Relaxed structures from a DFT study of the reaction SiCl2(g) → SiCl2* (addition to dangling bonds; the Si atom bridges the two sites) at an atom of a step's edge and a top atom bonded to it (bare C and bare Si) on otherwise H-covered 4H-SiC(0001) with bilayer steps

They can include metastable forms and reference structures, such as a clean host or a free molecule. Learned potentials proposed many of the starting structures, and made any amorphous part.

A slab (C80H62Si80), relaxed in r2SCAN+rVV10 with the first 96 atoms held:
222
Lattice="12.2996 0 0 0 21.3035 0 0 0 25" pbc="T T F"
H 0 1.775 6
H 3.075 1.775 6
H 6.15 1.775 6
H 9.225 1.775 6
H 1.537 4.438 6
H 4.612 4.438 6
H 7.687 4.438 6
H 10.762 4.438 6
H 0 7.101 6
H 3.075 7.101 6
H 6.15 7.101 6
H 9.225 7.101 6
H 1.537 9.764 6
H 4.612 9.764 6
H 7.687 9.764 6
H 10.762 9.764 6
H 0 12.427 6
H 3.075 12.427 6
H 6.15 12.427 6
H 9.225 12.427 6
H 1.537 15.09 6
H 4.612 15.09 6
H 7.687 15.09 6
H 10.762 15.09 6
H 0 17.753 6
H 3.075 17.753 6
H 6.15 17.753 6
H 9.225 17.753 6
H 1.537 20.416 6
H 4.612 20.416 6
H 7.687 20.416 6
H 10.762 20.416 6
C 0 1.775 7.08
C 3.075 1.775 7.08
C 6.15 1.775 7.08
C 9.225 1.775 7.08
C 1.537 4.438 7.08
C 4.612 4.438 7.08
C 7.687 4.438 7.08
C 10.762 4.438 7.08
C 0 7.101 7.08
C 3.075 7.101 7.08
C 6.15 7.101 7.08
C 9.225 7.101 7.08
C 1.537 9.764 7.08
C 4.612 9.764 7.08
C 7.687 9.764 7.08
C 10.762 9.764 7.08
C 0 12.427 7.08
C 3.075 12.427 7.08
C 6.15 12.427 7.08
C 9.225 12.427 7.08
C 1.537 15.09 7.08
C 4.612 15.09 7.08
C 7.687 15.09 7.08
C 10.762 15.09 7.08
C 0 17.753 7.08
C 3.075 17.753 7.08
C 6.15 17.753 7.08
C 9.225 17.753 7.08
C 1.537 20.416 7.08
C 4.612 20.416 7.08
C 7.687 20.416 7.08
C 10.762 20.416 7.08
Si 0 0 7.707
Si 3.075 0 7.707
Si 6.15 0 7.707
Si 9.225 0 7.707
Si 1.537 2.663 7.707
Si 4.612 2.663 7.707
Si 7.687 2.663 7.707
Si 10.762 2.663 7.707
Si 0 5.326 7.707
Si 3.075 5.326 7.707
Si 6.15 5.326 7.707
Si 9.225 5.326 7.707
Si 1.537 7.989 7.707
Si 4.612 7.989 7.707
Si 7.687 7.989 7.707
Si 10.762 7.989 7.707
Si 0 10.652 7.707
Si 3.075 10.652 7.707
Si 6.15 10.652 7.707
Si 9.225 10.652 7.707
Si 1.537 13.315 7.707
Si 4.612 13.315 7.707
Si 7.687 13.315 7.707
Si 10.762 13.315 7.707
Si 0 15.978 7.707
Si 3.075 15.978 7.707
Si 6.15 15.978 7.707
Si 9.225 15.978 7.707
Si 1.537 18.641 7.707
Si 4.612 18.641 7.707
Si 7.687 18.641 7.707
Si 10.762 18.641 7.707
C 0 0.006 9.546
C 3.075 0.006 9.546
C 6.15 0.007 9.546
C 9.224 0.007 9.546
C 1.537 2.649 9.578
C 4.613 2.65 9.579
C 10.762 2.65 9.579
C 7.687 2.651 9.579
C 0 5.297 9.601
C 3.074 5.296 9.6
C 6.15 5.296 9.609
C 9.225 5.297 9.603
C 1.537 7.968 9.602
C 4.608 7.976 9.593
C 7.687 7.968 9.606
C 10.761 7.968 9.604
C 0.001 10.644 9.609
C 3.072 10.649 9.608
C 6.155 10.648 9.608
C 9.232 10.647 9.609
C 1.537 13.322 9.593
C 4.613 13.32 9.598
C 7.689 13.323 9.593
C 10.763 13.321 9.595
C 0 15.996 9.6
C 3.075 15.995 9.6
C 6.15 15.995 9.6
C 9.225 15.996 9.6
C 1.538 18.677 9.649
C 4.613 18.677 9.65
C 7.687 18.677 9.649
C 10.762 18.677 9.649
Si 0 1.755 10.172
Si 3.074 1.756 10.172
Si 6.15 1.756 10.173
Si 9.225 1.756 10.172
Si 1.537 4.4 10.23
Si 4.606 4.399 10.233
Si 7.691 4.399 10.235
Si 10.764 4.4 10.231
Si 0.003 7.067 10.234
Si 3.076 7.068 10.236
Si 6.137 7.069 10.211
Si 9.228 7.065 10.234
Si 1.542 9.746 10.247
Si 10.769 9.745 10.245
Si 7.694 9.754 10.212
Si 0.003 12.43 10.206
Si 3.074 12.429 10.22
Si 6.151 12.432 10.218
Si 9.225 12.435 10.206
Si 1.538 15.099 10.213
Si 4.613 15.099 10.215
Si 7.688 15.101 10.213
Si 10.763 15.102 10.213
Si 0 17.771 10.244
Si 3.075 17.77 10.244
Si 6.15 17.771 10.244
Si 9.225 17.772 10.244
Si 4.608 9.772 10.282
Si 1.538 20.495 10.257
Si 4.612 20.496 10.257
Si 7.687 20.496 10.257
Si 10.762 20.495 10.256
H -0.001 12.464 11.698
H 3.06 12.475 11.707
H 6.171 12.475 11.705
H 9.223 12.46 11.698
H 1.536 15.093 11.704
H 4.613 15.098 11.705
H 7.689 15.093 11.703
H 10.762 15.094 11.704
H 0 17.737 11.736
H 3.075 17.736 11.736
H 6.151 17.737 11.736
H 9.224 17.737 11.736
C -0.001 1.585 12.048
C 3.075 1.587 12.048
C 6.15 1.589 12.049
C 9.225 1.586 12.048
C 1.534 4.289 12.117
C 4.612 4.294 12.119
C 7.69 4.293 12.122
C 10.762 4.293 12.118
C 0 6.992 12.121
C 3.064 6.985 12.121
C 9.226 6.992 12.124
C 1.544 9.633 12.118
C 4.601 9.643 12.116
C 7.693 9.638 12.118
C 10.763 9.635 12.123
C 6.157 6.983 12.164
Si 1.537 0.518 12.346
Si 4.612 0.519 12.347
Si 7.687 0.519 12.347
Si 10.762 0.516 12.346
Si 6.09 8.807 12.415
H 1.554 10.648 12.54
H 10.765 10.65 12.545
H 7.637 10.658 12.517
Si 0 3.36 12.72
Si 3.071 3.361 12.719
Si 6.148 3.363 12.721
Si 9.228 3.359 12.721
Si 1.536 6.083 12.734
Si 4.586 6.082 12.742
Si 7.706 6.076 12.75
Si 10.769 6.085 12.735
Si 3.108 8.789 12.737
Si 0.012 8.77 12.751
Si 9.233 8.764 12.753
H 1.538 21.201 13.698
H 4.613 21.202 13.698
H 7.686 21.204 13.699
H 10.761 21.198 13.697
H 3.074 3.349 14.21
H 9.227 3.347 14.211
H 12.297 3.348 14.21
H 6.149 3.352 14.212
H 1.53 6.085 14.225
H 4.596 6.077 14.233
H 7.713 6.077 14.24
H 10.762 6.094 14.226
H 0 8.769 14.241
H 3.076 8.758 14.228
H 9.214 8.776 14.243

A slab (C80Cl2H62Si81), relaxed in r2SCAN+rVV10 with the first 96 atoms held:
225
Lattice="12.2996 0 0 0 21.3035 0 0 0 25" pbc="T T F"
H 0 1.775 6
H 3.075 1.775 6
H 6.15 1.775 6
H 9.225 1.775 6
H 1.537 4.438 6
H 4.612 4.438 6
H 7.687 4.438 6
H 10.762 4.438 6
H 0 7.101 6
H 3.075 7.101 6
H 6.15 7.101 6
H 9.225 7.101 6
H 1.537 9.764 6
H 4.612 9.764 6
H 7.687 9.764 6
H 10.762 9.764 6
H 0 12.427 6
H 3.075 12.427 6
H 6.15 12.427 6
H 9.225 12.427 6
H 1.537 15.09 6
H 4.612 15.09 6
H 7.687 15.09 6
H 10.762 15.09 6
H 0 17.753 6
H 3.075 17.753 6
H 6.15 17.753 6
H 9.225 17.753 6
H 1.537 20.416 6
H 4.612 20.416 6
H 7.687 20.416 6
H 10.762 20.416 6
C 0 1.775 7.08
C 3.075 1.775 7.08
C 6.15 1.775 7.08
C 9.225 1.775 7.08
C 1.537 4.438 7.08
C 4.612 4.438 7.08
C 7.687 4.438 7.08
C 10.762 4.438 7.08
C 0 7.101 7.08
C 3.075 7.101 7.08
C 6.15 7.101 7.08
C 9.225 7.101 7.08
C 1.537 9.764 7.08
C 4.612 9.764 7.08
C 7.687 9.764 7.08
C 10.762 9.764 7.08
C 0 12.427 7.08
C 3.075 12.427 7.08
C 6.15 12.427 7.08
C 9.225 12.427 7.08
C 1.537 15.09 7.08
C 4.612 15.09 7.08
C 7.687 15.09 7.08
C 10.762 15.09 7.08
C 0 17.753 7.08
C 3.075 17.753 7.08
C 6.15 17.753 7.08
C 9.225 17.753 7.08
C 1.537 20.416 7.08
C 4.612 20.416 7.08
C 7.687 20.416 7.08
C 10.762 20.416 7.08
Si 0 0 7.707
Si 3.075 0 7.707
Si 6.15 0 7.707
Si 9.225 0 7.707
Si 1.537 2.663 7.707
Si 4.612 2.663 7.707
Si 7.687 2.663 7.707
Si 10.762 2.663 7.707
Si 0 5.326 7.707
Si 3.075 5.326 7.707
Si 6.15 5.326 7.707
Si 9.225 5.326 7.707
Si 1.537 7.989 7.707
Si 4.612 7.989 7.707
Si 7.687 7.989 7.707
Si 10.762 7.989 7.707
Si 0 10.652 7.707
Si 3.075 10.652 7.707
Si 6.15 10.652 7.707
Si 9.225 10.652 7.707
Si 1.537 13.315 7.707
Si 4.612 13.315 7.707
Si 7.687 13.315 7.707
Si 10.762 13.315 7.707
Si 0 15.978 7.707
Si 3.075 15.978 7.707
Si 6.15 15.978 7.707
Si 9.225 15.978 7.707
Si 1.537 18.641 7.707
Si 4.612 18.641 7.707
Si 7.687 18.641 7.707
Si 10.762 18.641 7.707
C 0.001 0.004 9.546
C 3.076 0.004 9.546
C 6.151 0.005 9.546
C 9.225 0.005 9.546
C 1.539 2.646 9.577
C 4.614 2.647 9.578
C 7.687 2.65 9.579
C 10.763 2.647 9.578
C 0.002 5.295 9.601
C 3.078 5.291 9.592
C 6.149 5.304 9.612
C 9.226 5.294 9.601
C 1.539 7.967 9.599
C 4.614 7.992 9.625
C 7.688 7.963 9.604
C 10.763 7.966 9.604
C 0 10.643 9.61
C 6.15 10.647 9.613
C 9.226 10.643 9.607
C 3.066 10.656 9.605
C 1.534 13.324 9.595
C 4.609 13.323 9.588
C 7.691 13.324 9.587
C 10.762 13.319 9.596
C -0.001 15.995 9.6
C 3.075 15.995 9.6
C 6.15 15.994 9.6
C 9.225 15.995 9.6
C 1.538 18.676 9.649
C 4.613 18.676 9.649
C 7.688 18.676 9.649
C 10.762 18.676 9.649
Si 0.001 1.753 10.172
Si 3.076 1.753 10.171
Si 6.151 1.753 10.172
Si 9.226 1.754 10.172
Si 1.54 4.397 10.226
Si 4.613 4.397 10.23
Si 7.689 4.399 10.233
Si 10.765 4.397 10.23
Si 0.003 7.064 10.232
Si 3.079 7.059 10.215
Si 6.149 7.077 10.248
Si 9.228 7.061 10.235
Si 1.54 9.745 10.242
Si 7.69 9.74 10.232
Si 10.763 9.743 10.245
Si 0 12.429 10.208
Si 3.072 12.437 10.21
Si 6.151 12.438 10.194
Si 9.222 12.429 10.206
Si 1.536 15.102 10.215
Si 4.612 15.099 10.214
Si 7.688 15.099 10.213
Si 10.762 15.1 10.214
Si 0 17.771 10.244
Si 3.075 17.77 10.245
Si 6.15 17.77 10.245
Si 9.225 17.771 10.245
Si 4.599 9.794 10.278
Si 1.538 20.494 10.256
Si 4.613 20.494 10.256
Si 7.688 20.494 10.256
Si 10.763 20.494 10.256
H 0.001 12.459 11.7
H 3.075 12.466 11.701
H 6.15 12.49 11.667
H 9.216 12.459 11.698
H 1.536 15.095 11.705
H 4.613 15.088 11.704
H 7.688 15.087 11.704
H 10.762 15.093 11.705
H 0 17.737 11.736
H 3.075 17.737 11.736
H 6.15 17.736 11.736
H 9.225 17.736 11.736
C 0.002 1.581 12.047
C 3.077 1.581 12.047
C 6.152 1.581 12.048
C 9.227 1.581 12.047
C 1.54 4.284 12.113
C 4.615 4.282 12.117
C 7.692 4.283 12.121
C 10.767 4.286 12.117
C 0.006 6.986 12.119
C 3.082 6.96 12.081
C 9.233 6.977 12.123
C 1.548 9.621 12.119
C 7.708 9.613 12.1
C 10.768 9.628 12.122
C 6.159 6.972 12.173
C 4.599 9.699 12.164
Si 1.539 0.512 12.345
Si 4.614 0.512 12.346
Si 7.69 0.512 12.346
Si 10.764 0.512 12.345
H 7.729 10.624 12.524
H 1.579 10.628 12.558
H 10.762 10.64 12.551
Si 0.004 3.355 12.718
Si 3.076 3.353 12.718
Si 6.153 3.353 12.721
Si 9.231 3.353 12.72
Si 1.543 6.075 12.722
Si 4.6 6.064 12.742
Si 10.773 6.075 12.735
Si 3.071 8.716 12.718
Si 6.163 8.759 12.729
Si 9.236 8.752 12.748
Si 7.71 6.063 12.755
Si 0.007 8.763 12.753
H 1.539 21.196 13.697
H 4.614 21.196 13.698
H 7.69 21.196 13.698
H 10.764 21.195 13.697
Si 5.126 10.433 13.841
Cl 6.346 12.086 14.124
H 0.006 3.346 14.208
H 3.074 3.344 14.209
H 6.151 3.346 14.211
H 9.232 3.343 14.21
H 1.565 6.097 14.213
H 4.56 6.077 14.232
H 7.73 6.063 14.246
H 10.774 6.085 14.226
H 3.071 8.546 14.191
H 0.009 8.766 14.243
H 9.217 8.76 14.239
Cl 3.618 10.907 15.161
